Relaxed crystal structures

TlNbSe3 (Pnma), relaxed in r2SCAN+rVV10:
{"group": "Pnma", "cell": {"a": 9.553, "b": 3.63, "c": 14.745}, "sites": [["Nb", "4c", 0.1635, 0.25, 0.0744], ["Tl", "4c", 0.4746, 0.25, 0.8308], ["Se", "4c", 0.2604, 0.25, 0.2226], ["Se", "4c", 0.1815, 0.25, 0.4996], ["Se", "4c", 0.0265, 0.25, 0.8984]]}

TlNbSe3 (P212121), relaxed in r2SCAN+rVV10:
{"group": "P2_12_12_1", "cell": {"a": 9.554, "b": 3.625, "c": 14.775}, "sites": [["Nb", "4a", 0.1629, 0.2781, 0.3233], ["Tl", "4a", 0.4757, 0.2504, 0.0797], ["Se", "4a", 0.2588, 0.2549, 0.4715], ["Se", "4a", 0.1803, 0.2519, 0.7495], ["Se", "4a", 0.0285, 0.2453, 0.1483]]}

RbNbSe3 (P212121), relaxed in r2SCAN+rVV10:
{"group": "P2_12_12_1", "cell": {"a": 9.849, "b": 3.668, "c": 15.251}, "sites": [["Nb", "4a", 0.161, 0.2806, 0.3219], ["Rb", "4a", 0.458, 0.2494, 0.0829], ["Se", "4a", 0.2608, 0.2532, 0.4624], ["Se", "4a", 0.1935, 0.2516, 0.7466], ["Se", "4a", 0.0241, 0.2452, 0.151]]}

AgNbSe3 (Pnma), relaxed in r2SCAN+rVV10:
{"group": "Pnma", "cell": {"a": 10.268, "b": 3.549, "c": 13.726}, "sites": [["Nb", "4c", 0.8916, 0.25, 0.143], ["Ag", "4c", 0.0503, 0.75, 0.2912], ["Se", "4c", 0.8594, 0.25, 0.3146], ["Se", "4c", 0.7293, 0.75, 0.0798], ["Se", "4c", 0.0688, 0.75, 0.1021]]}

NbTe3I (C2/c), relaxed in r2SCAN+rVV10:
{"group": "C2/c", "cell": {"a": 7.473, "b": 14.514, "c": 13.858, "beta": 116.58}, "sites": [["Nb", "8f", 0.001, 0.0021, 0.1411], ["Te", "8f", 0.2073, 0.1374, 0.3048], ["Te", "8f", 0.0255, 0.1512, 0.0021], ["Te", "8f", 0.327, 0.0292, 0.079], ["I", "8f", 0.2686, 0.8832, 0.3091]]}

NbTe3I (P-1), relaxed in r2SCAN+rVV10:
{"group": "P-1", "cell": {"a": 7.437, "b": 8.972, "c": 13.863, "alpha": 122.29, "beta": 116.6, "gamma": 74.37}, "sites": [["Nb", "2i", 0.0016, 0.9998, 0.1414], ["Nb", "2i", 0.999, 0.9989, 0.3578], ["Te", "2i", 0.2002, 0.2547, 0.3908], ["Te", "2i", 0.7809, 0.2597, 0.2828], ["Te", "2i", 0.0176, 0.288, 0.101], ["Te", "2i", 0.3267, 0.0505, 0.096], ["Te", "2i", 0.9565, 0.2848, 0.5896], ["Te", "2i", 0.6679, 0.0481, 0.437], ["I", "2i", 0.2796, 0.7644, 0.2294], ["I", "2i", 0.7397, 0.7658, 0.1128]]}

NbTe3Br (C2/c), relaxed in r2SCAN+rVV10:
{"group": "C2/c", "cell": {"a": 7.544, "b": 13.85, "c": 13.625, "beta": 116.47}, "sites": [["Nb", "8f", 0.0011, 0.0063, 0.1417], ["Te", "8f", 0.204, 0.1506, 0.3057], ["Te", "8f", 0.0367, 0.1577, 0.0006], ["Te", "8f", 0.3289, 0.0273, 0.0796], ["Br", "8f", 0.2435, 0.8945, 0.3054]]}

TlNbSe3 (P21/c), relaxed in r2SCAN+rVV10:
{"group": "P2_1/c", "cell": {"a": 3.628, "b": 14.767, "c": 9.56, "beta": 89.65}, "sites": [["Nb", "4e", 0.2909, 0.0725, 0.1623], ["Tl", "4e", 0.25, 0.8294, 0.4773], ["Se", "4e", 0.2627, 0.2211, 0.2573], ["Se", "4e", 0.2482, 0.499, 0.18], ["Se", "4e", 0.2407, 0.8984, 0.0288]]}

TlNbS3 (P21/c), relaxed in r2SCAN+rVV10:
{"group": "P2_1/c", "cell": {"a": 3.508, "b": 14.204, "c": 9.197, "beta": 89.73}, "sites": [["Nb", "4e", 0.2794, 0.0719, 0.1622], ["Tl", "4e", 0.2487, 0.8302, 0.467], ["S", "4e", 0.2593, 0.2162, 0.2599], ["S", "4e", 0.2491, 0.4998, 0.1862], ["S", "4e", 0.2448, 0.8987, 0.0232]]}

TlNbSe3 (Cmc21), relaxed in r2SCAN+rVV10:
{"group": "Cmc2_1", "cell": {"a": 7.186, "b": 12.207, "c": 6.065}, "sites": [["Tl", "4a", 0, 0.1532, 0.01], ["Nb", "4a", 0, 0.4682, 0.244], ["Se", "4a", 0, 0.3334, 0.5456], ["Se", "8b", 0.2509, 0.4108, 0.9993]]}

TlNbSe3 (Cmc21), relaxed in r2SCAN+rVV10:
{"group": "Cmc2_1", "cell": {"a": 3.593, "b": 13.559, "c": 10.477}, "sites": [["Nb", "4a", 0, 0.9922, 0.025], ["Tl", "4a", 0, 0.261, 0.2237], ["Se", "4a", 0, 0.9551, 0.2446], ["Se", "4a", 0, 0.628, 0.021], ["Se", "4a", 0, 0.6316, 0.4471]]}
